Relaxed structures: Fm-3m Cu(111) on P-3m1 ZrSe2(0001)

9 cells of Cu(111) on 4 of ZrSe2(0001), with [01-1] along [11-20]; the film is strained by +0.3% and +0.3% in the plane and −0.1% along its normal. The learned potential PET-MAD placed the film on the substrate, for up to three pairs of terminations. DFT then relaxed up to 6 Å on each side of the interface, with the rest of the substrate held and the rest of the film rigid, and the same atoms of each slab alone.

The interface (Cu54Se32Zr16), relaxed in r2SCAN+rVV10:
102
Lattice="7.5918 0 0 -3.7959 6.5747 0 0 0 48" pbc="T T F"
Se 1.899 1.095 6.991
Se 5.695 1.095 6.991
Se 0.001 4.383 6.991
Se 3.797 4.383 6.991
Zr 1.893 3.279 8.554
Zr 5.689 3.279 8.554
Zr -0.005 6.566 8.554
Zr 3.791 6.566 8.554
Se -0.002 2.193 10.111
Se 3.794 2.193 10.111
Se -1.899 5.48 10.111
Se 1.897 5.48 10.111
Se 1.898 1.096 13.13
Se 5.694 1.096 13.13
Se 0 4.383 13.13
Se 3.796 4.383 13.13
Zr 0 0 14.698
Zr 3.796 0 14.698
Zr -1.898 3.287 14.698
Zr 1.898 3.287 14.698
Se 0 2.192 16.265
Se 3.796 2.192 16.265
Se -1.898 5.479 16.265
Se 1.898 5.479 16.265
Se 1.898 1.096 19.323
Se 5.694 1.096 19.323
Se 0 4.383 19.323
Se 3.796 4.383 19.323
Zr 0 0 20.89
Zr 3.796 0 20.89
Zr -1.898 3.287 20.89
Zr 1.898 3.287 20.89
Se 0 2.192 22.457
Se 3.796 2.192 22.457
Se -1.898 5.479 22.457
Se 1.898 5.479 22.457
Se 1.919 1.057 25.468
Se 5.723 1.058 25.462
Se 0.024 4.35 25.456
Se 3.821 4.356 25.464
Zr -1.864 3.244 26.998
Zr 1.928 3.25 26.985
Zr -3.766 6.537 27.014
Zr 0.038 6.536 27.001
Se -1.855 5.433 28.597
Se 0.044 2.158 28.653
Se 3.817 2.16 28.665
Se 1.934 5.425 28.66
Cu 3.454 0.853 30.947
Cu 4.707 3.026 30.948
Cu 0.903 0.853 30.977
Cu -0.345 3.023 30.961
Cu 2.19 3.031 30.967
Cu -1.623 5.234 30.962
Cu 0.932 5.232 30.962
Cu 3.431 5.235 30.985
Cu 5.981 0.842 31.051
Cu -0.342 1.579 33.028
Cu 2.184 1.574 32.988
Cu 4.707 1.578 33.014
Cu -1.616 3.763 32.969
Cu 0.921 3.768 32.981
Cu 3.451 3.77 32.992
Cu -2.888 5.966 32.991
Cu -0.345 5.963 32.971
Cu 2.181 5.956 33.032
Cu 2.18 0.114 35.038
Cu 0.917 2.31 35.047
Cu 3.443 2.309 35.044
Cu -0.352 4.5 35.033
Cu 2.179 4.496 35.048
Cu 4.714 4.502 35.039
Cu 4.704 0.115 35.052
Cu 7.241 0.116 35.059
Cu 5.973 2.314 35.05
Cu 0.918 0.846 37.094
Cu 3.449 0.846 37.094
Cu 5.98 0.846 37.094
Cu -0.347 3.037 37.094
Cu 2.184 3.037 37.094
Cu 4.714 3.037 37.094
Cu -1.612 5.229 37.094
Cu 0.918 5.229 37.094
Cu 3.449 5.229 37.094
Cu -0.343 1.568 39.123
Cu 2.188 1.568 39.123
Cu 4.718 1.568 39.123
Cu -1.608 3.76 39.123
Cu 0.922 3.76 39.123
Cu 3.453 3.76 39.123
Cu -2.873 5.951 39.123
Cu -0.343 5.951 39.123
Cu 2.188 5.951 39.123
Cu 2.188 0.108 41.146
Cu 4.718 0.108 41.146
Cu 7.249 0.108 41.146
Cu 0.922 2.3 41.146
Cu 3.453 2.3 41.146
Cu 5.984 2.3 41.146
Cu -0.343 4.491 41.146
Cu 2.188 4.491 41.146
Cu 4.718 4.491 41.146

The strained slab of Fm-3m Cu(111) alone (Cu54), relaxed in r2SCAN+rVV10:
54
Lattice="7.5918 0 0 -3.7959 6.5747 0 0 0 24" pbc="T T F"
Cu 0.932 0.822 6.903
Cu 3.462 0.822 6.903
Cu 5.993 0.822 6.903
Cu -0.334 3.013 6.903
Cu 2.197 3.014 6.903
Cu 4.728 3.013 6.903
Cu -1.599 5.205 6.903
Cu 0.932 5.205 6.903
Cu 3.462 5.205 6.903
Cu -0.335 1.554 8.928
Cu 2.196 1.554 8.928
Cu 4.727 1.554 8.928
Cu -1.6 3.745 8.928
Cu 0.931 3.745 8.928
Cu 3.462 3.745 8.928
Cu -2.865 5.937 8.928
Cu -0.335 5.937 8.928
Cu 2.196 5.937 8.928
Cu 2.193 0.096 10.971
Cu 4.723 0.096 10.971
Cu 7.254 0.096 10.971
Cu 0.928 2.287 10.971
Cu 3.458 2.287 10.971
Cu 5.989 2.287 10.97
Cu -0.337 4.479 10.971
Cu 2.193 4.479 10.971
Cu 4.724 4.479 10.97
Cu 0.932 0.825 13.014
Cu 3.463 0.825 13.014
Cu 5.994 0.825 13.014
Cu -0.333 3.017 13.014
Cu 2.198 3.017 13.014
Cu 4.728 3.017 13.014
Cu -1.598 5.208 13.014
Cu 0.932 5.208 13.014
Cu 3.463 5.208 13.014
Cu -0.329 1.548 15.044
Cu 2.202 1.548 15.044
Cu 4.732 1.548 15.044
Cu -1.594 3.739 15.044
Cu 0.936 3.739 15.044
Cu 3.467 3.739 15.044
Cu -2.86 5.931 15.044
Cu -0.329 5.931 15.044
Cu 2.202 5.931 15.044
Cu 2.202 0.087 17.067
Cu 4.732 0.087 17.067
Cu 7.263 0.087 17.067
Cu 0.936 2.279 17.067
Cu 3.467 2.279 17.067
Cu 5.997 2.279 17.067
Cu -0.329 4.47 17.067
Cu 2.202 4.47 17.067
Cu 4.732 4.47 17.067
